Relaxed surfaces of Ta3HfB4Pb (Immm)

Miller indices refer to the conventional cell with roughly a = 3.2 Å, b = 3.3 Å, c = 46.7 Å. A slab's termination, or an adsorbate's site, needn't be the most stable one. Unless it was free, the lattice is the bulk crystal's, which may come from another functional.

A (001) slab (8 B, 2 Hf, 2 Pb and 6 Ta atoms), relaxed in r2SCAN:
18
Lattice="3.1565 0 0 0 3.2957 0 0 0 35.4083" pbc="T T F"
Pb 0 0 7.309
Hf 1.578 1.648 9.771
B 0 0 10.761
B 1.578 0 11.649
Ta 0 1.648 12.423
Ta 1.578 0 14.286
B 0 1.648 15.015
B 1.578 1.648 16.052
Ta 0 0 16.789
Ta 1.578 1.648 18.619
B 0 0 19.357
B 1.578 0 20.393
Ta 0 1.648 21.122
Ta 1.578 0 22.985
B 0 1.648 23.759
B 1.578 1.648 24.647
Hf 0 0 25.637
Pb 1.578 1.648 28.099

A (114) slab (40 B, 10 Hf, 10 Pb and 30 Ta atoms), relaxed in r2SCAN:
90
Lattice="4.5634 0 0 2.0849 24.0187 0 0 0 25.7932" pbc="T T F"
Pb 2.439 20.022 7.552
B 2.437 17.343 7.721
Hf 4.702 18.105 7.687
B 3.678 13.232 8.026
Ta 1.386 13.844 8.146
Pb 0.408 0.501 8.228
B 4.889 8.859 8.176
B 1.491 4.488 8.329
Ta 2.591 9.475 8.296
Ta 3.755 5.101 8.474
B 2.621 11.897 8.575
Ta 3.636 15.592 8.6
B 5.906 16.274 8.554
Ta 4.892 11.259 8.727
B 3.801 7.531 8.771
Hf 2.66 2.415 8.884
Ta 1.507 6.862 8.866
B 0.393 3.263 9.061
B 4.825 17.079 9.929
Hf 2.53 18.001 10.087
Pb 4.824 20.251 10.131
B 1.46 12.756 10.203
B 2.671 8.329 10.334
Ta 3.749 13.427 10.361
B 3.873 3.842 10.466
Ta 4.956 9.022 10.499
Pb 4.829 23.48 10.478
Ta 1.594 4.575 10.666
Ta 1.461 15.233 10.741
Ta 2.668 10.781 10.859
B 3.739 15.998 10.906
Ta 3.862 6.359 11.004
B 4.961 11.485 11.047
Hf 0.493 1.748 11.128
B 1.593 7.064 11.19
B 2.786 2.671 11.332
B 2.653 16.657 12.2
B 3.85 12.251 12.399
Hf 4.934 17.613 12.428
B 5.054 7.819 12.54
Ta 1.566 12.97 12.559
B 1.698 3.298 12.67
Ta 2.769 8.539 12.701
Pb 2.665 19.821 12.724
Ta 3.976 4.056 12.851
Ta 3.853 14.77 12.942
Ta 5.06 10.287 13.092
B 1.567 15.528 13.123
Pb 2.685 23.024 13.069
Ta 1.7 5.856 13.235
B 2.775 11.007 13.254
Hf 2.895 1.213 13.365
B 3.98 6.575 13.395
B 0.612 2.169 13.593
B 5.043 16.156 14.461
B 1.672 11.763 14.603
B 2.868 7.341 14.747
Hf 2.773 17.078 14.665
Ta 3.967 12.467 14.789
B 4.09 2.828 14.887
Ta 5.161 8.045 14.934
Ta 1.805 3.593 15.052
Ta 1.672 14.251 15.127
Ta 2.873 9.805 15.294
B 3.956 14.984 15.327
Pb 5.085 19.365 15.315
Ta 4.08 5.399 15.432
B 5.158 10.497 15.459
B 1.806 6.07 15.59
Hf 0.735 0.825 15.706
Pb 5.09 22.594 15.662
B 3.004 1.747 15.865
B 2.873 15.563 16.733
Ta 1.759 11.964 16.928
Hf 5.169 16.411 16.909
B 4.028 11.295 17.022
Ta 2.937 7.567 17.067
B 1.923 2.552 17.239
Ta 4.193 3.235 17.193
B 0.644 6.929 17.218
Ta 4.074 13.725 17.32
Ta 5.238 9.351 17.497
B 1.774 14.338 17.464
Ta 1.88 4.982 17.648
B 2.941 9.967 17.617
Pb 2.857 18.325 17.565
B 4.151 5.594 17.767
Hf 3.127 0.721 18.106
B 0.829 1.483 18.073
Pb 2.912 22.823 18.241

A (118) slab (40 B, 10 Hf, 10 Pb and 30 Ta atoms), relaxed in r2SCAN with the first 36 atoms held:
90
Lattice="4.5634 0 0 1.8881 25.2835 0 0 0 26.6125" pbc="T T F"
B 1.19 8.078 11.273
Ta 3.373 14.598 11.35
Ta 2.282 11.85 11.51
B 4.465 18.295 11.558
B 4.563 12.534 11.774
Pb 2.085 25.119 11.752
Hf 2.183 19.188 11.903
Ta 5.655 16.318 12.015
B 1.288 4.145 12.196
B 3.373 17.028 12.29
Ta 3.57 4.855 12.471
Hf 2.478 1.985 12.583
B 4.662 8.639 12.712
Pb 4.465 21.337 12.734
B 4.76 2.878 12.929
Ta 2.38 9.323 12.977
Ta 1.288 6.575 13.136
B 3.472 13.095 13.213
B 3.57 7.256 13.4
Ta 1.19 13.776 13.476
Ta 4.662 11.028 13.636
B 2.282 17.473 13.684
B 2.38 11.712 13.9
Pb 4.465 24.297 13.879
Hf 4.563 18.366 14.029
Ta 3.472 15.496 14.141
B 3.669 3.322 14.323
B 5.753 16.206 14.416
Ta 1.387 4.033 14.597
Hf 0.295 1.163 14.71
B 2.478 7.817 14.838
Pb 2.282 20.515 14.86
B 2.577 2.056 15.055
Ta 4.76 8.501 15.103
Ta 3.669 5.753 15.262
B 1.288 12.272 15.339
Pb 4.572 2.05 7.422
B 1.089 5.986 8.082
Hf 2.259 3.841 8.31
Ta 3.356 6.569 8.308
B 4.554 4.663 8.615
B 4.497 10.346 8.569
Ta 2.198 10.944 8.781
Ta 1.106 8.259 8.953
B 3.398 8.942 8.973
B 3.302 14.746 9.038
Pb 2.355 0.548 9.338
Ta 5.575 15.338 9.255
Ta 4.505 12.659 9.449
B 2.229 13.332 9.415
B 2.08 18.943 9.453
Hf 4.337 19.771 9.646
Ta 3.272 17.043 9.976
B 5.537 17.736 10.028
Pb 2.069 21.776 10.049
B 3.469 5.017 10.089
Hf 4.653 2.852 10.427
Ta 1.189 5.712 10.4
B 2.28 9.487 10.616
B 2.376 3.734 10.767
Ta 4.566 10.155 10.888
Ta 3.462 7.429 10.994
B 1.088 13.923 11.115
B 1.39 6.428 15.498
Ta 3.58 12.922 15.619
Ta 2.476 10.195 15.725
B 4.666 16.616 15.845
B 4.762 10.863 15.996
Ta 1.289 14.639 16.213
Hf 2.389 17.499 16.185
B 3.573 15.334 16.524
B 1.505 2.615 16.585
Ta 3.77 3.308 16.637
Pb 2.297 23.858 16.563
Hf 2.705 0.58 16.966
B 0.398 1.408 17.16
B 4.813 7.019 17.197
Ta 2.537 7.692 17.163
Pb 4.687 19.803 17.275
Ta 1.467 5.013 17.358
B 3.739 5.604 17.575
B 3.644 11.409 17.64
Ta 1.372 12.092 17.659
Ta 4.844 9.407 17.832
B 2.545 10.005 18.044
B 2.488 15.687 17.997
Ta 3.686 13.781 18.305
Hf 4.783 16.51 18.303
B 1.39 14.364 18.531
Pb 2.47 18.301 19.19

A (116) slab (40 B, 10 Hf, 10 Pb and 30 Ta atoms), relaxed in r2SCAN with the first 30 atoms held:
90
Lattice="4.5634 0 0 -0.2952 24.5536 0 0 0 25.0629" pbc="T T F"
B 2.38 4.022 10.598
B 1.19 8.424 10.688
Ta 1.092 16.697 10.713
B 0 12.907 10.801
B 3.373 17.429 10.926
Pb -0.098 21.76 10.995
Pb 0.197 0.254 11.879
B 1.288 4.585 11.948
B 0.098 9.107 12.073
Ta 3.57 5.317 12.16
B 3.472 13.59 12.186
Ta 2.38 9.812 12.277
B 2.282 17.992 12.276
Ta 1.19 14.291 12.389
Hf 2.478 2.467 12.521
Hf 0 18.912 12.542
Ta 1.288 7.088 12.674
B 0.197 3.387 12.787
Ta 0.098 11.567 12.786
B 3.57 7.789 12.877
Ta 3.472 16.062 12.903
B 2.38 12.272 12.99
B 1.19 16.794 13.115
Pb 2.282 21.125 13.184
B 3.669 3.95 14.137
Pb 2.282 24.173 14.068
Ta 1.387 4.682 14.35
B 2.478 8.472 14.262
B 1.288 12.955 14.375
B 0.098 17.357 14.465
Pb 0.005 2.072 7.342
B 1.09 6.038 7.692
B -0.067 10.432 7.796
Ta 3.355 6.643 7.871
B 3.298 14.844 7.896
B 2.073 19.034 7.902
Ta 2.198 11.044 7.953
Hf -0.237 19.886 8.025
Hf 2.26 3.926 8.123
Ta 1.007 15.453 8.052
Pb 2.063 21.871 8.2
B -0.011 4.767 8.345
B 3.4 9.067 8.317
Ta 1.108 8.384 8.361
B 2.23 13.473 8.373
Ta -0.059 12.812 8.477
Ta 3.259 17.199 8.608
B 0.961 17.893 8.593
Pb 2.335 0.747 9.326
B 3.468 5.251 9.782
B 2.279 9.76 9.91
Ta 1.192 5.975 10.025
B 1.083 14.223 10.03
B -0.112 18.58 10.049
Ta 0.002 10.451 10.122
Ta 3.371 14.895 10.23
Hf 0.088 3.118 10.309
Hf 2.149 19.5 10.302
Ta 3.461 7.743 10.467
Ta 2.278 12.196 10.58
Ta 0.201 9.183 14.483
Ta 3.581 13.636 14.596
Hf 0.33 1.879 14.76
Ta 3.671 6.484 14.833
Hf 2.391 18.261 14.754
Ta 2.476 10.928 14.941
B 2.59 2.799 15.014
B 1.395 7.157 15.033
Ta 1.287 15.404 15.038
B 0.199 11.619 15.153
B 3.574 16.128 15.28
Pb 0.144 20.632 15.737
B 1.517 3.486 16.47
Ta 3.783 4.18 16.454
Ta 2.537 8.567 16.586
B 0.248 7.906 16.69
B 3.642 12.312 16.746
Ta 1.371 12.995 16.702
B 2.489 16.612 16.718
Hf 0.218 17.453 16.94
Pb 0.121 24.061 16.863
Hf 2.716 1.493 17.038
Ta 1.471 5.926 17.01
Ta 0.28 10.335 17.11
B 0.405 2.345 17.161
B 3.744 6.535 17.167
Ta 3.687 14.737 17.192
B 2.546 10.947 17.267
B 1.389 15.341 17.371
Pb 2.474 19.307 17.721

A (101) slab (32 B, 8 Hf, 8 Pb and 24 Ta atoms), relaxed in r2SCAN:
72
Lattice="3.2957 0 0 -1.6478 23.6347 0 0 0 27.078" pbc="T T F"
Hf 1.648 4.058 7.556
B 0 5.69 7.888
Ta 0 8.209 7.966
B 1.648 9.839 8.069
Ta 1.648 12.51 8.167
B 0 14.114 8.28
Ta 0 16.786 8.407
B 1.648 18.289 8.448
Pb 1.648 21.781 8.44
Pb 0 1.559 8.56
B 0 4.616 9.293
Ta 1.648 6.327 9.371
B 1.648 8.799 9.532
Ta 0 10.598 9.532
B 0 13.085 9.731
Ta 1.648 14.891 9.746
Hf 0 19.336 9.859
B 1.648 17.425 9.968
Hf 1.648 3.524 10.742
B 0 5.398 10.918
Ta 0 8.023 11.046
B 1.648 9.778 11.122
Ta 1.648 12.322 11.234
B 0 14.081 11.328
Ta 0 16.671 11.456
B 1.648 18.36 11.516
Pb 1.648 21.546 11.675
Pb 0 1.085 11.945
B 0 4.382 12.411
Ta 1.648 6.063 12.512
B 1.648 8.655 12.646
Ta 0 10.418 12.715
B 0 12.979 12.841
Ta 1.648 14.745 12.913
B 1.648 17.383 13.059
Hf 0 19.258 13.142
Hf 1.648 3.323 13.936
B 0 5.198 14.019
Ta 0 7.836 14.165
B 1.648 9.602 14.237
Ta 1.648 12.163 14.363
B 0 13.926 14.432
Ta 0 16.518 14.567
B 1.648 18.199 14.667
Pb 1.648 21.496 15.133
Pb 0 1.035 15.403
B 0 4.221 15.562
Ta 1.648 5.91 15.622
B 1.648 8.5 15.75
Ta 0 10.259 15.844
B 0 12.803 15.956
Ta 1.648 14.558 16.032
B 1.648 17.183 16.16
Hf 0 19.057 16.336
B 0 5.156 17.11
Hf 1.648 3.245 17.219
Ta 0 7.69 17.332
B 1.648 9.496 17.347
Ta 1.648 11.983 17.546
B 0 13.782 17.546
Ta 0 16.254 17.707
B 1.648 17.965 17.785
Pb 1.648 21.022 18.518
Pb 0 0.8 18.638
B 0 4.291 18.63
Ta 1.648 5.795 18.671
B 1.648 8.467 18.798
Ta 0 10.071 18.911
B 0 12.742 19.009
Ta 1.648 14.372 19.112
B 1.648 16.891 19.19
Hf 0 18.523 19.522

A (112) slab (40 B, 10 Hf, 10 Pb and 30 Ta atoms), relaxed in r2SCAN:
90
Lattice="4.5634 0 0 -0.0984 23.6919 0 0 0 26.0397" pbc="T T F"
Pb 0.009 2.407 7.071
Hf 2.265 4.229 7.676
B 1.103 14.502 7.705
Ta 3.372 15.143 7.78
B -0.002 4.969 7.897
Ta 1.066 16.9 7.951
B 3.359 17.542 7.968
B 2.309 10.162 8.398
B 0.036 13.239 8.43
Ta 0.016 10.794 8.452
Ta 2.312 12.609 8.657
B 3.462 5.788 8.988
B 2.258 18.49 9.036
Pb 2.299 21.567 9.038
Hf -0.046 19.389 9.109
Ta 1.182 6.428 9.213
B 1.234 8.913 9.167
Ta 3.494 8.275 9.317
Pb 2.357 1.331 9.378
B 3.449 14.276 9.941
Hf 0.085 3.697 9.982
Ta 1.174 14.972 10.002
B 2.38 4.647 10.084
Ta 3.463 16.765 10.172
B 1.172 17.53 10.2
B 0.097 9.891 10.61
Ta 2.382 10.609 10.685
Ta 0.09 12.397 10.835
B 2.383 13.128 10.933
B 1.289 5.397 11.317
Ta 3.576 6.172 11.392
B 0.089 18.405 11.364
Hf 2.366 19.368 11.423
Ta 1.292 8.027 11.538
Pb 0.065 21.78 11.476
B 3.583 8.743 11.606
Pb 0.206 1.268 11.976
B 1.272 14.055 12.176
Hf 2.475 3.409 12.296
Ta 3.555 14.792 12.253
B 0.197 4.383 12.368
Ta 1.278 16.629 12.415
B 3.561 17.413 12.46
B 2.479 9.672 12.86
Ta 0.193 10.404 12.927
Ta 2.482 12.191 13.112
B 0.196 12.923 13.18
B 3.678 5.182 13.58
Ta 1.398 5.966 13.625
B 2.478 18.212 13.671
Hf 0.2 19.186 13.743
Ta 3.683 7.803 13.787
B 1.403 8.54 13.864
Pb 2.47 21.327 14.063
B 3.655 13.853 14.433
Ta 1.384 14.568 14.501
Pb 2.61 0.815 14.564
Hf 0.309 3.227 14.616
Ta 3.663 16.423 14.648
B 2.587 4.191 14.676
B 1.386 17.198 14.722
B 0.292 9.468 15.107
Ta 2.586 10.199 15.205
Ta 0.293 11.987 15.354
B 2.578 12.704 15.429
B 1.504 5.065 15.84
Ta 3.776 5.83 15.868
Ta 1.501 7.623 16.038
B 0.295 17.949 15.955
B 3.79 8.32 16.099
Hf 2.59 18.898 16.057
Ta 3.745 14.32 16.723
Pb 0.318 21.265 16.661
Ta 1.494 16.167 16.827
Hf 2.721 3.206 16.931
B 1.442 13.682 16.873
Pb 0.377 1.028 17.002
B 0.418 4.105 17.003
B 3.776 16.807 17.052
Ta 0.363 9.987 17.383
B 2.64 9.356 17.609
Ta 2.659 11.801 17.587
B 0.366 12.434 17.641
B 3.88 5.053 18.072
Ta 1.61 5.695 18.088
B 2.678 17.626 18.143
Ta 3.867 7.452 18.26
B 1.572 8.093 18.335
Hf 0.41 18.367 18.364
Pb 2.667 20.188 18.968

A (110) slab (40 B, 10 Hf, 10 Pb and 30 Ta atoms), relaxed in r2SCAN with the first 36 atoms held:
90
Lattice="4.5634 0 0 -2.2817 23.582 0 0 0 25.2581" pbc="T T F"
B 1.288 5.766 10.919
Ta 3.57 6.528 10.919
Ta 1.288 8.372 10.919
B 3.57 9.102 10.919
B 1.288 14.48 10.919
Ta -0.993 15.21 10.919
Ta 1.288 17.054 10.919
B -0.993 17.816 10.919
Pb 0.197 1.587 12.059
Hf 2.478 3.891 12.059
B 0.197 4.849 12.059
B 2.478 10.144 12.059
Ta 0.197 10.877 12.059
Ta 2.478 12.705 12.059
B 0.197 13.438 12.059
B 2.478 18.733 12.059
Hf 0.197 19.691 12.059
Pb -2.085 21.995 12.059
B 3.669 5.766 13.199
Ta 1.387 6.528 13.199
Ta 3.669 8.372 13.199
B 1.387 9.102 13.199
B -0.895 14.48 13.199
Ta 1.387 15.21 13.199
Ta -0.895 17.054 13.199
B 1.387 17.816 13.199
Pb 2.577 1.587 14.339
Hf 0.295 3.891 14.339
B 2.577 4.849 14.339
B 0.295 10.144 14.339
Ta 2.577 10.877 14.339
Ta 0.295 12.705 14.339
B 2.577 13.438 14.339
B 0.295 18.733 14.339
Hf 2.577 19.691 14.339
Pb 0.295 21.995 14.339
Pb -0.01 2.421 6.914
Pb 2.272 21.161 6.914
Hf 2.253 4.291 7.371
Hf -0.029 19.291 7.371
B -0.013 5.028 7.546
B 2.269 18.554 7.546
B 2.314 10.251 7.579
Ta 0.02 10.899 7.604
Ta 2.302 12.683 7.604
B 0.032 13.331 7.579
B 1.221 9.078 8.486
B -1.061 14.504 8.486
B 3.457 5.941 8.559
B 1.175 17.641 8.559
Ta 1.173 6.596 8.732
Ta 3.484 8.44 8.669
Ta 1.202 15.142 8.669
Ta -1.109 16.986 8.732
Pb 2.353 1.66 9.369
Pb 0.071 21.922 9.369
Hf 0.078 3.94 9.747
B 2.374 4.899 9.747
B 0.092 18.683 9.747
Hf 2.36 19.642 9.747
B 0.099 10.163 9.809
Ta 2.384 10.898 9.823
Ta 0.102 12.684 9.823
B 2.381 13.419 9.809
B 1.497 5.804 15.449
Ta 3.763 6.587 15.421
Ta 1.49 8.391 15.432
B -0.788 9.108 15.446
B 1.493 14.474 15.446
Ta -0.792 15.191 15.432
Ta 1.481 16.995 15.421
B -0.785 17.778 15.449
Ta 0.377 10.861 16.576
Ta 2.658 12.721 16.576
Hf 2.731 4.021 16.661
B 0.421 4.951 16.661
B 2.703 18.631 16.661
Hf 0.449 19.561 16.661
Pb 0.36 1.657 16.793
B 2.646 10.241 16.81
B 0.365 13.341 16.81
Pb -1.921 21.925 16.793
Ta 1.608 6.614 17.621
Ta -0.674 16.968 17.621
B 3.882 5.973 17.67
Ta -0.695 8.401 17.66
B 1.572 9.05 17.673
B -0.71 14.532 17.673
Ta 1.586 15.181 17.66
B 1.601 17.609 17.67

A (118) slab (40 B, 10 Hf, 10 Pb and 30 Ta atoms), relaxed in r2SCAN with the first 36 atoms held:
90
Lattice="4.5634 0 0 1.8881 25.2835 0 0 0 25.7245" pbc="T T F"
B 1.19 8.078 10.829
Ta 3.373 14.598 10.906
Ta 2.282 11.85 11.066
B 4.465 18.295 11.114
B 4.563 12.534 11.33
Pb 2.085 25.119 11.308
Hf 2.183 19.188 11.459
Ta 5.655 16.318 11.571
B 1.288 4.145 11.752
B 3.373 17.028 11.846
Ta 3.57 4.855 12.027
Hf 2.478 1.985 12.139
B 4.662 8.639 12.268
Pb 4.465 21.337 12.29
B 4.76 2.878 12.485
Ta 2.38 9.323 12.533
Ta 1.288 6.575 12.692
B 3.472 13.095 12.769
B 3.57 7.256 12.956
Ta 1.19 13.776 13.032
Ta 4.662 11.028 13.192
B 2.282 17.473 13.24
Pb 4.465 24.297 13.435
B 2.38 11.712 13.456
Hf 4.563 18.366 13.585
Ta 3.472 15.496 13.697
B 3.669 3.322 13.879
B 5.753 16.206 13.972
Ta 1.387 4.033 14.153
Hf 0.295 1.163 14.266
B 2.478 7.817 14.394
Pb 2.282 20.515 14.416
B 2.577 2.056 14.611
Ta 4.76 8.501 14.659
Ta 3.669 5.753 14.818
B 1.288 12.272 14.895
B 1.083 5.943 7.646
Hf 2.247 3.79 7.934
Ta 3.358 6.528 7.863
Pb 4.346 23.017 7.979
B 4.494 10.332 8.121
B 4.548 4.625 8.207
Ta 2.197 10.938 8.337
Ta 1.106 8.243 8.507
B 3.396 8.926 8.52
B 3.304 14.748 8.597
Ta 5.575 15.341 8.81
Pb 2.435 0.856 8.932
Ta 4.504 12.654 9.004
B 2.226 13.332 8.978
B 2.082 18.931 8.987
Hf 4.341 19.817 9.181
Ta 3.275 17.047 9.531
B 5.534 17.743 9.579
B 3.471 5.024 9.659
Pb 2.084 21.934 9.809
Hf 4.667 2.839 9.942
Ta 1.19 5.723 9.963
B 2.278 9.482 10.17
B 2.372 3.737 10.336
Ta 4.566 10.152 10.44
Ta 3.46 7.427 10.552
B 1.088 13.921 10.668
B 1.391 6.43 15.056
Ta 3.581 12.924 15.172
Ta 2.476 10.199 15.284
B 4.67 16.614 15.389
B 4.763 10.869 15.554
Ta 1.289 14.628 15.762
Hf 2.375 17.512 15.783
Pb 2.282 23.7 15.916
B 1.508 2.608 16.145
B 3.571 15.326 16.066
Ta 3.767 3.304 16.194
Hf 2.701 0.534 16.543
B 0.396 1.42 16.738
B 4.816 7.019 16.746
Ta 2.537 7.697 16.72
Pb 4.607 19.494 16.793
Ta 1.467 5.01 16.914
B 3.738 5.603 17.128
B 3.646 11.425 17.205
Ta 1.372 12.108 17.218
Ta 4.845 9.413 17.388
B 2.494 15.726 17.517
B 2.547 10.018 17.603
Pb 4.584 22.618 17.745
Hf 4.795 16.561 17.791
Ta 3.684 13.823 17.862
B 1.396 14.408 18.078

A (110) slab (40 B, 10 Hf, 10 Pb and 30 Ta atoms), relaxed in r2SCAN with the first 28 atoms held:
90
Lattice="4.5634 0 0 -2.2817 23.582 0 0 0 26.3979" pbc="T T F"
Pb 0.197 1.587 12.059
Hf 2.478 3.891 12.059
B 0.197 4.849 12.059
B 2.478 10.144 12.059
Ta 0.197 10.877 12.059
Ta 2.478 12.705 12.059
B 0.197 13.438 12.059
B 2.478 18.733 12.059
Hf 0.197 19.691 12.059
Pb -2.085 21.995 12.059
B 3.669 5.766 13.199
Ta 1.387 6.528 13.199
Ta 3.669 8.372 13.199
B 1.387 9.102 13.199
B -0.895 14.48 13.199
Ta 1.387 15.21 13.199
Ta -0.895 17.054 13.199
B 1.387 17.816 13.199
Pb 2.577 1.587 14.339
Hf 0.295 3.891 14.339
B 2.577 4.849 14.339
B 0.295 10.144 14.339
Ta 2.577 10.877 14.339
Ta 0.295 12.705 14.339
B 2.577 13.438 14.339
B 0.295 18.733 14.339
Hf 2.577 19.691 14.339
Pb 0.295 21.995 14.339
B 2.311 10.239 7.585
Ta 0.013 10.897 7.596
Ta 2.294 12.685 7.596
B 0.029 13.343 7.585
B 1.202 9.066 8.476
B -1.079 14.516 8.476
B 3.468 5.951 8.728
Ta 1.172 6.576 8.732
Ta 3.484 8.408 8.701
Ta 1.202 15.174 8.701
Ta -1.11 17.006 8.732
B 1.187 17.631 8.728
Pb 2.417 1.653 9.607
Pb 0.135 21.929 9.607
Hf 0.059 4.012 9.732
B 2.363 4.945 9.741
B 0.081 18.637 9.741
Hf 2.34 19.57 9.732
B 0.092 10.168 9.805
Ta 2.38 10.896 9.821
Ta 0.098 12.686 9.821
B 2.373 13.414 9.805
B 1.282 5.801 10.939
Ta 1.278 8.386 10.906
B 3.57 9.117 10.923
B 1.288 14.465 10.923
Ta -1.004 15.196 10.906
B -1 17.781 10.939
Ta 3.575 6.573 10.966
Ta 1.293 17.009 10.966
Ta 1.491 8.399 15.433
B -0.789 9.105 15.448
B 1.493 14.477 15.448
Ta -0.791 15.183 15.433
B 1.499 5.776 15.457
Ta 3.775 6.561 15.458
Ta 1.494 17.021 15.458
B -0.782 17.806 15.457
B 0.414 4.924 16.641
Ta 0.37 10.861 16.567
Ta 2.652 12.721 16.567
B 2.696 18.658 16.641
Hf 2.713 3.968 16.656
Hf 0.431 19.614 16.656
B 2.633 10.255 16.802
B 0.351 13.327 16.802
Pb 0.436 1.687 17.056
Pb -1.846 21.895 17.056
Ta 1.607 6.651 17.62
Ta -0.674 16.931 17.62
Ta -0.7 8.462 17.689
B 1.572 9.089 17.67
B -0.71 14.493 17.67
Ta 1.582 15.12 17.689
B 3.898 5.986 17.808
B 1.617 17.596 17.808
B 2.806 5.109 18.841
B 0.524 18.473 18.841
Hf 0.54 4.362 19.022
Hf -1.741 19.22 19.022
Pb 2.802 2.498 19.507
Pb 0.52 21.084 19.507

A (103) slab (32 B, 8 Hf, 8 Pb and 24 Ta atoms), relaxed in r2SCAN with the first 32 atoms held:
72
Lattice="3.2957 0 0 -1.6478 24.0526 0 0 0 28.5647" pbc="T T F"
Ta 0 10.043 11.781
B 1.648 18.056 11.781
Hf 1.648 2.883 11.954
B 0 4.721 12.323
B 0 12.554 12.286
Pb 1.648 21.254 12.423
Ta 1.648 14.291 12.634
Ta 0 7.276 12.836
Pb 0 0.313 13.047
B 1.648 16.846 13.147
B 1.648 9.013 13.184
Hf 0 18.684 13.516
B 0 3.511 13.689
Ta 1.648 11.524 13.689
Ta 1.648 5.157 14.02
B 0 13.265 14.038
B 1.648 7.681 14.527
Ta 0 15.789 14.545
Ta 0 9.422 14.876
B 1.648 17.435 14.875
Hf 1.648 2.262 15.048
B 0 4.1 15.417
B 0 11.933 15.38
Pb 1.648 20.633 15.517
Ta 1.648 13.67 15.729
Ta 0 6.655 15.93
Pb 1.648 23.744 16.142
B 1.648 16.225 16.242
B 1.648 8.392 16.279
Hf 0 18.063 16.611
B 0 2.89 16.784
Ta 1.648 10.903 16.783
B 0 4.936 7.662
Ta 1.648 6.419 7.959
B 1.648 9.037 8.488
Hf 1.648 3.613 8.775
Ta 0 10.622 8.764
B 0 5.435 9.329
B 0 13.258 9.318
Pb 1.648 21.785 9.279
Ta 1.648 14.86 9.608
Pb 0 1.036 9.665
Ta 0 7.931 9.722
B 1.648 9.685 10.141
B 1.648 17.401 10.159
Hf 0 19.119 10.271
Ta 1.648 12.149 10.549
B 0 4.134 10.598
Ta 1.648 5.796 10.955
B 0 13.908 10.987
Ta 0 16.374 11.415
B 1.648 8.316 11.458
Ta 1.648 4.572 17.149
B 0 12.63 17.107
B 1.648 7.038 17.578
Ta 0 15.149 17.61
Ta 0 8.797 18.016
B 1.648 16.812 17.967
Hf 1.648 1.827 18.294
B 0 3.544 18.406
B 0 11.261 18.423
Ta 1.648 13.015 18.842
Pb 1.648 19.91 18.899
Ta 0 6.086 18.956
B 1.648 7.688 19.247
B 1.648 15.511 19.236
Pb 1.648 23.213 19.285
Ta 1.648 10.323 19.801
Hf 0 17.333 19.79
B 0 11.909 20.077
Ta 0 14.526 20.606
B 1.648 16.01 20.903
